Relaxed structures from a DFT study of amorphous Ta36Si54N10; melt-quenched

They can include metastable forms, forms that only their symmetry keeps from distorting, and reference structures, such as a clean host or a free molecule. Many lattices were held, and may come from another functional. Learned potentials proposed many of the starting structures, and made any amorphous part.

A cell of the glass (14 N, 76 Si and 50 Ta atoms), relaxed in PBEsol with its volume free:
140
Lattice="12.7996 0 0 0 12.7996 0 0 0 12.7996" pbc="T T T"
Ta 12.39 4.668 0.112
Si 1.93 5.612 0.247
Si 7.948 5.891 0.207
Si 7.263 3.421 0.26
Si 1.512 9.602 0.264
Si 7.784 10.652 0.508
Si 4.695 3.474 0.676
Ta 12.152 12.35 0.705
Ta 7.388 0.537 0.94
Si 12.367 2.138 1.004
Si 5.708 6.618 1.029
Ta 9.622 3.599 1.168
Si 11.091 9.347 1.248
Ta 3.812 10.283 1.166
Ta 2.001 3.141 1.378
Ta 10.191 6.695 1.4
Ta 4.281 0.821 1.479
Si 6.151 8.971 1.568
Si 1.591 0.477 1.673
N 12.007 7.854 1.65
Si 9.495 12.085 1.759
Ta 1.346 7.662 1.884
Si 8.67 8.776 1.92
N 12.153 10.598 1.959
Ta 3.562 5.491 2.22
Si 3.969 8.013 2.262
Si 10.59 1.348 2.383
Si 5.948 11.764 2.56
Ta 6.698 2.918 2.728
Si 0.874 5.194 2.65
Si 11.309 4.675 2.787
Si 8.385 5.281 2.808
Ta 1.231 10.554 2.801
Si 4.057 2.934 2.919
Si 6.011 5.489 3.239
Si 3.568 11.734 3.342
Si 0.17 2.781 3.363
Si 8.045 0.834 3.482
Si 6.676 7.779 3.645
Ta 11.316 11.527 3.598
N 0.976 8.577 3.684
Si 8.953 10.362 3.708
Si 9.195 3.114 3.819
Ta 12.058 7.077 3.769
Ta 5.002 9.696 3.903
Si 5.114 0.96 4.006
Ta 2.47 1.08 3.994
Ta 9.118 7.41 4.161
N 3.313 5.905 4.277
Ta 2.836 7.873 4.545
Ta 2.501 4.008 4.598
Si 5.321 3.479 4.849
N 11.982 0.105 4.919
Si 10.662 9.344 5.031
Si 0.784 12.019 4.996
Ta 10.176 1.071 5.078
Si 10.414 5.366 5.142
Ta 7.681 4.732 5.359
Si 0.343 5.139 5.548
Ta 0.476 9.479 5.459
N 6.087 10.288 5.614
Si 8.3 12.146 5.606
Ta 0.26 1.677 5.711
N 2.192 2.228 5.715
Ta 4.883 5.953 5.671
Ta 6.871 1.59 5.765
Si 2.959 10.244 5.763
Ta 4.947 11.932 5.848
Ta 7.931 9.541 5.949
Si 7.139 7.156 6.024
Si 11.186 3.324 6.135
N 3.575 7.381 6.405
Si 11.893 7.46 6.361
Ta 3.939 1.934 6.639
Si 8.909 2.754 6.718
Ta 5.008 8.872 6.771
Si 3.41 4.409 7.042
Si 5.923 3.813 7.138
Ta 9.498 6.957 7.087
Si 0.269 11.294 7.434
Si 10.752 12.529 7.441
Si 1.143 7.899 7.516
Ta 10.892 9.717 7.617
Si 3.159 12.327 7.571
Si 10.854 4.894 7.923
Si 0.956 5.439 7.904
Si 8.683 11.013 7.86
Si 5.966 0.344 7.989
Si 8.294 4.797 7.972
Si 0.372 2.59 8.137
Ta 3.385 6.739 8.319
Si 2.863 9.466 8.275
Si 6.943 9.547 8.526
Ta 6.665 6.86 8.552
N 10.099 8.211 8.748
Si 8.661 0.29 8.91
Ta 7.392 2.481 8.886
Si 12.575 0.43 9.024
Si 2.312 1.223 8.997
Si 4.647 2.169 9.153
Ta 11.928 7.085 9.17
Ta 4.873 11.017 9.211
Ta 2.554 3.788 9.308
Si 5.157 4.785 9.366
Si 0.098 9.511 9.362
Si 4.837 8.439 9.5
Si 9.073 6.849 9.565
Ta 1.796 11.47 9.579
Si 10.572 11.51 9.7
Si 9.693 3.768 9.794
Ta 12.338 4.257 9.976
Si 2.003 7.865 10.366
Ta 7.479 4.978 10.647
Si 7.736 8.488 10.606
Ta 8.056 11.076 10.594
Ta 6.086 0.535 10.683
Ta 10.392 8.924 10.699
Si 3.219 5.662 10.895
N 12.349 5.999 11.041
N 5.943 11.308 10.952
Si 5.915 3.084 11.143
Si 3.234 9.892 11.2
Si 5.74 6.844 11.252
Si 10.883 0.429 11.404
Si 0.507 0.82 11.357
Ta 8.586 1.952 11.375
Ta 10.238 5.831 11.544
Ta 3.566 2.07 11.597
Si 1.308 3.215 11.559
Si 12.7 10.572 11.561
N 7.936 0.086 11.732
Si 10.885 2.991 11.755
Ta 5.716 9.469 11.832
N 4.203 0.219 12.101
Ta 12.634 7.604 12.274
Ta 2.286 12.086 12.305
N 10.502 7.765 12.362
Si 10.155 10.922 12.414
Ta 3.476 7.588 12.529
Si 5.452 11.871 12.781

A cell of the glass (14 N, 76 Si and 50 Ta atoms), relaxed in PBEsol with its volume free:
140
Lattice="12.7303 0 0 0 12.7303 0 0 0 12.7303" pbc="T T T"
Ta 10.004 4.618 0.019
Si 0.047 1.555 0.19
Si 0.607 6.908 0.184
Ta 8.331 11.918 0.241
N 5.016 8.056 0.446
Si 3.166 3.178 0.474
Si 12.627 4.599 0.502
Ta 7.274 5.525 0.531
Si 12.248 9.669 0.646
Si 4.686 5.243 0.676
Ta 3.175 7.207 0.699
Ta 11.185 12.108 0.665
Si 2.246 0.781 0.946
Ta 4.078 9.858 1.09
Si 8.4 8.113 1.349
Ta 5.54 2.987 1.449
Ta 11.112 7.41 1.355
N 7.413 2.021 1.529
N 10.154 3.163 1.524
Si 6.418 10.749 1.469
Si 11.13 1.755 1.945
Si 1.949 5.307 1.908
Si 10.022 10.005 1.853
Ta 4.461 12.616 1.858
Ta 1.008 2.896 2.145
Ta 1.347 11.225 2.123
Si 6.977 0.481 2.236
Ta 5.804 7.909 2.339
Ta 8.323 3.615 2.388
Si 9.15 6.08 2.358
N 3.597 8.164 2.495
Si 9.242 12.231 2.713
Si 3.491 2.2 2.784
Ta 11.19 4.622 2.796
Si 6.016 5.313 2.811
Si 0.251 6.66 2.987
Si 0.001 9.055 2.98
Si 11.839 11.97 3.192
Ta 7.914 9.982 3.323
Si 5.319 10.349 3.515
Si 1.08 0.786 3.778
Ta 3.529 6.51 3.822
Ta 2.877 9.477 3.895
Si 2.331 4.23 4.014
Si 7.906 7.461 3.989
Ta 10.274 8.432 3.992
Si 3.107 12.184 3.985
Si 11.994 2.51 4.17
Si 5.613 0.158 4.284
Si 9.717 1.033 4.496
Ta 5.008 3.666 4.505
Si 9.694 3.616 4.719
Si 7.545 4.6 4.651
Si 0.911 11.076 4.822
N 5.366 1.711 5.05
Si 12.08 5.721 5.022
N 2.38 7.726 4.971
Si 11.39 10.453 5.145
Ta 7.42 2.037 5.397
Ta 6.12 6.504 5.52
N 11.163 7.278 5.461
Ta 0.439 8.223 5.464
Si 6.332 9.098 5.592
Si 8.794 9.918 5.603
Ta 11.909 0.323 5.677
Si 7.408 11.923 5.678
Si 2.555 2.932 5.903
Ta 9.497 6.012 5.927
Ta 4.587 11.029 5.947
Si 3.971 5.239 6.297
Ta 2.18 0.241 6.431
Si 0.284 2.626 6.543
Ta 1.37 5.294 6.536
Ta 3.776 8.042 6.512
Si 2.167 10.197 6.64
N 4.255 0.06 6.893
Si 6.305 4.093 6.89
Ta 4.574 2.058 6.999
Ta 10.57 8.664 7.018
Ta 9.193 0.701 7.142
Si 7.956 7.819 7.069
Si 8.849 3.467 7.196
Si 11.488 4.926 7.227
Si 10.681 11.248 7.352
N 12.583 8.285 7.481
Si 6.826 1.23 7.787
Si 5.425 6.519 7.984
Ta 7.775 10.432 7.964
Si 11.356 1.665 8.052
Si 5.174 9.689 8.116
Si 0.078 12.423 8.054
Si 2.636 3.924 8.25
Si 2.459 6.599 8.448
Si 9.877 6.738 8.481
Si 1.677 1.608 8.645
Ta 7.731 5.416 8.583
Si 2.504 9.135 8.745
Ta 12.715 9.925 8.692
Si 2.212 11.598 8.78
Ta 4.98 12.293 8.751
Ta 12.471 6.812 8.894
Ta 0.012 3.643 8.973
Si 7.055 8.174 9.306
Ta 4.81 4.45 9.393
Si 9.852 9.574 9.419
Si 10.053 12.639 9.402
N 6.686 11.315 9.526
Si 4.207 1.936 9.61
Si 6.924 2.922 9.639
Ta 9.697 2.802 9.838
Ta 7.644 0.417 9.948
Ta 4.424 7.862 9.896
Si 10.76 5.082 9.998
Ta 12.319 0.881 10.495
Ta 1.711 7.703 10.716
Ta 2.184 3.035 10.82
Si 11.413 11.104 10.779
Si 2.229 0.417 10.875
Si 0.825 5.276 10.864
Si 12.154 8.791 10.869
Ta 3.358 10.697 10.933
Si 8.143 4.547 11.021
Si 6.094 6.022 10.962
Si 8.584 7.002 11.018
N 5.022 9.445 11.042
Si 3.237 5.533 11.214
Si 11.799 3.215 11.382
Ta 6.108 11.153 11.463
Si 10.893 6.891 11.601
Si 9.862 0.896 11.657
Si 5.595 3.592 11.673
Ta 4.631 0.869 11.937
N 7.89 10.168 11.946
N 6.791 0.345 11.964
Ta 6.636 8.432 12.008
Ta 9.814 9.357 12.04
Ta 7.668 2.208 12.201
Si 0.879 11.859 12.267
N 4.302 11.634 12.605
Si 1.816 9.466 12.671

A cell of the glass (14 N, 76 Si and 50 Ta atoms), relaxed in PBEsol with its volume free:
140
Lattice="12.8011 0 0 0 12.8011 0 0 0 12.8011" pbc="T T T"
Si 10.801 10.315 0.28
Si 7.74 12.114 0.285
Ta 7.075 1.838 0.42
Si 1.261 4.947 0.385
Si 2.832 2.615 0.554
Ta 6.269 10.007 0.602
Si 8.159 6.205 0.653
Si 4.388 0.504 0.791
Si 3.59 9.565 0.847
Ta 0.034 11.902 0.975
N 9.052 2.09 1.12
Si 4.701 6.481 1.074
Ta 2.272 7.299 1.235
Si 0.486 9.339 1.193
Si 11.01 4.766 1.26
Si 5.254 3.393 1.388
Si 11.615 7.384 1.519
Si 6.6 7.729 1.593
Ta 9.177 8.56 1.628
N 5.115 5.018 2.024
Ta 8.582 3.882 2.072
Ta 3.032 4.7 2.19
Si 10.769 12.317 2.34
Si 2.23 12.512 2.294
Si 12.628 1.32 2.377
Si 8.511 10.964 2.369
Ta 6.2 12.435 2.416
Si 9.482 6.264 2.677
Ta 8.697 0.842 2.757
Ta 0.23 5.302 2.813
Si 4.631 10.284 2.79
Ta 3.808 1.832 2.911
Si 1.395 2.928 2.925
Si 11.015 3.115 2.866
Ta 11.317 9.728 2.941
Si 6.537 2.242 3.135
Ta 2.099 9.891 3.192
Ta 6.841 9.427 3.629
Si 6.434 6.931 3.837
Si 1.64 7.372 3.753
Si 11.554 7.247 3.973
Ta 0.121 12.042 3.987
Ta 5.408 4.42 4.052
Si 7.882 5.26 4.361
Si 4.838 0.197 4.528
Ta 4.159 7.746 4.623
N 9.058 1.147 4.748
Ta 10.413 4.861 4.692
Si 2.804 5.32 4.694
Si 10.524 11.467 4.677
Si 2.622 11.974 4.708
Si 6.986 11.973 4.75
Ta 11.149 1.354 4.862
Si 12.737 3.535 4.864
Ta 8.917 7.661 4.885
Si 0.273 9.707 4.98
Ta 1.496 1.516 5.061
Si 8.564 10.242 5.242
Ta 8.297 2.906 5.355
Ta 4.663 10.553 5.424
Si 4.423 2.369 5.463
Ta 0.318 5.943 5.582
Si 10.878 9.206 5.603
N -0.001 0.401 5.773
Si 2.363 9.09 5.975
Si 6.536 8.318 6.057
Si 5.112 5.927 6.181
N 2.756 2.376 6.299
N 9.553 4.097 6.448
Ta 8.908 12.651 6.378
Si 10.87 6.756 6.541
Ta 12.003 11.679 6.818
Ta 5.903 0.384 6.87
Ta 6.074 3.648 6.945
Ta 2.69 6.689 6.943
Ta 1.618 3.854 7.182
Si 6.817 10.767 7.187
Si 3.427 12.224 7.227
Ta 11.468 4.09 7.262
Ta 12.72 8.548 7.265
Si 4.409 8.656 7.351
Si 10.687 1.469 7.565
Si 8.693 7.154 7.557
Si 1.492 10.762 7.644
Ta 9.378 9.848 7.652
Si 8.036 1.829 7.782
Si 3.947 4.758 8.041
Ta 3.723 2.053 8.07
Si 6.637 6.098 8.111
N 0.116 2.942 8.155
Si 0.339 6.115 8.171
Ta 8.599 4.327 8.309
Si 10.195 12.162 8.619
Ta 6.786 8.715 8.789
Si 6.045 1.798 9.065
N 10.55 4.155 9.133
Ta 2.124 8.586 9.068
Si 11.574 10.151 9.096
Ta 10.707 6.251 9.179
Ta 7.575 12.359 9.206
Si 4.846 12.496 9.198
Si 0.295 12.136 9.302
Ta 4.558 6.97 9.535
Si 4.594 9.681 9.582
Ta 0.842 1.903 9.706
Si 9.215 8.5 9.746
Si 11.051 2.553 9.822
Ta 5.777 4.227 9.778
Si 12.468 7.976 9.911
Ta 2.686 11.266 9.933
Si 1.675 5.385 10.035
Si 3.041 3.441 10.1
N 7.875 4.256 10.421
N 2.606 6.836 10.384
N 8.998 0.299 10.65
Ta 8.154 2.159 10.552
Ta 7.976 6.372 10.663
Ta 9.667 11.106 10.838
Si 6.99 10.586 10.939
N 2.146 9.462 10.997
Ta 3.503 0.93 11.2
N 10.028 5.832 11.194
Si 6.126 0.431 11.268
Si 0.242 3.93 11.308
Ta 0.168 10.164 11.321
N 10.101 2.666 11.375
Si 5.898 8.223 11.439
Si 12.002 12.701 11.391
Si 2.953 7.981 11.67
Si 10.717 4.312 11.796
Si 5.455 5.773 11.78
Ta 10.583 7.769 11.801
Si 4.929 2.991 11.868
Si 4.474 11.191 11.944
Si 8.25 8.771 12.046
Si 7.394 4.228 12.214
Si 1.062 1.284 12.351
Si 0.297 7.544 12.384
Ta 9.821 0.776 12.552
Si 2.229 11.844 12.556

A cell of the glass (14 N, 76 Si and 50 Ta atoms), relaxed in PBEsol with its volume free:
140
Lattice="12.7953 0 0 0 12.7953 0 0 0 12.7953" pbc="T T T"
Si 1.287 4.84 0.326
Si 10.827 10.425 0.293
Si 7.691 12.138 0.303
Ta 7.039 1.86 0.422
Si 2.841 2.692 0.566
Si 8.159 6.256 0.602
Ta 6.236 10.021 0.633
Si 4.385 0.629 0.707
Si 3.789 9.198 1.035
Ta 0.177 11.916 0.96
N 9.025 2.035 1.136
Si 4.688 6.523 1.087
Ta 2.197 7.228 1.108
Si 0.541 9.356 1.117
Si 10.958 4.741 1.195
Si 11.698 7.379 1.426
Si 5.372 3.519 1.538
Si 6.616 7.75 1.63
Ta 9.203 8.609 1.675
Ta 8.6 3.883 2.009
N 5.101 5.134 2.15
Ta 3.028 4.749 2.218
Si 10.825 12.309 2.204
Si 8.401 10.998 2.376
Ta 6.117 12.518 2.419
Si 12.716 1.168 2.524
Si 9.42 6.26 2.645
Si 2.212 12.511 2.603
Ta 0.162 5.221 2.72
Ta 8.72 0.811 2.782
Si 11.089 3.133 2.845
Si 4.517 10.521 2.835
Ta 3.847 1.876 2.889
Si 1.406 2.937 2.896
Ta 11.395 9.732 2.908
Si 6.55 2.241 3.218
Ta 2.092 9.788 3.161
Si 1.887 7.086 3.612
Ta 6.779 9.468 3.645
Si 11.413 7.18 3.824
Si 6.441 6.959 3.901
Ta 5.407 4.417 4.141
Ta 0.145 11.809 4.088
Si 7.892 5.265 4.272
Si 10.409 11.604 4.473
Si 4.584 0.091 4.556
Ta 10.394 4.854 4.656
Si 0.344 8.691 4.706
Si 6.943 12.012 4.73
N 9.092 1.248 4.768
Ta 11.188 1.348 4.815
Ta 4.182 7.682 4.79
Ta 1.563 1.374 4.921
Si 12.781 3.531 4.854
Si 2.89 5.184 4.861
Ta 8.935 7.722 4.861
Si 8.58 10.265 5.207
Si 2.389 11.535 5.276
Ta 8.232 2.937 5.388
Si 4.387 2.304 5.485
Ta 0.301 6.021 5.466
Si 11.082 9.545 5.542
Ta 4.765 10.499 5.497
N 0.015 0.389 5.73
Si 6.597 8.328 6.095
Si 2.346 9.088 6.072
N 2.7 2.206 6.316
Si 5.126 5.858 6.286
Ta 8.891 12.668 6.341
N 9.509 4.122 6.424
Si 10.84 6.783 6.497
Ta 5.92 0.399 6.859
Ta 11.883 11.798 6.867
Ta 6.002 3.532 7.055
Ta 1.611 3.805 7.076
Ta 2.679 6.655 7.051
Ta 11.443 4.1 7.207
Si 6.899 10.777 7.178
Ta 12.671 8.526 7.275
Si 3.545 12.163 7.329
Si 4.415 8.602 7.371
Si 8.634 7.127 7.498
Si 10.765 1.431 7.575
Ta 9.45 9.723 7.586
Si 1.372 10.78 7.568
Si 8.051 1.805 7.822
Ta 3.647 2.001 8.117
N 0.088 2.954 8.093
Si 3.906 4.703 8.085
Si 0.275 6.086 8.068
Si 6.606 6.09 8.171
Ta 8.561 4.325 8.306
Si 10.082 12.091 8.609
Ta 6.787 8.749 8.812
Ta 2.12 8.665 9.003
Si 6.006 1.745 9.13
N 10.521 4.151 9.084
Ta 10.683 6.257 9.145
Si 11.548 10.179 9.108
Ta 7.571 12.338 9.221
Si 4.942 12.417 9.235
Si 0.248 12.158 9.29
Ta 0.852 1.912 9.614
Ta 4.539 6.998 9.561
Si 4.564 9.71 9.553
Si 9.198 8.463 9.741
Si 11.042 2.549 9.766
Ta 5.749 4.159 9.832
Si 12.437 7.993 9.91
Ta 2.699 11.394 9.852
Si 1.606 5.54 9.981
Si 2.876 3.569 10.067
N 7.869 4.223 10.403
N 2.583 6.945 10.353
Ta 8.184 2.117 10.542
N 9.03 0.247 10.671
Ta 7.953 6.358 10.682
Ta 9.622 11.016 10.849
N 2.115 9.569 10.921
Si 6.964 10.596 10.976
Ta 3.696 1.272 11.068
N 10.029 5.817 11.148
Si 0.242 3.945 11.2
Si 6.18 0.383 11.296
N 10.117 2.642 11.338
Ta 0.176 10.258 11.296
Si 12.078 0.029 11.417
Si 5.922 8.272 11.424
Si 2.953 8.124 11.602
Si 10.714 4.292 11.741
Si 5.458 5.801 11.8
Ta 10.522 7.749 11.813
Si 4.369 11.21 12.03
Si 4.902 3.317 12.076
Si 8.256 8.82 12.075
Si 7.453 4.2 12.195
Si 0.281 7.6 12.234
Si 1.135 1.436 12.301
Si 2.245 12.076 12.355
Ta 9.823 0.731 12.548
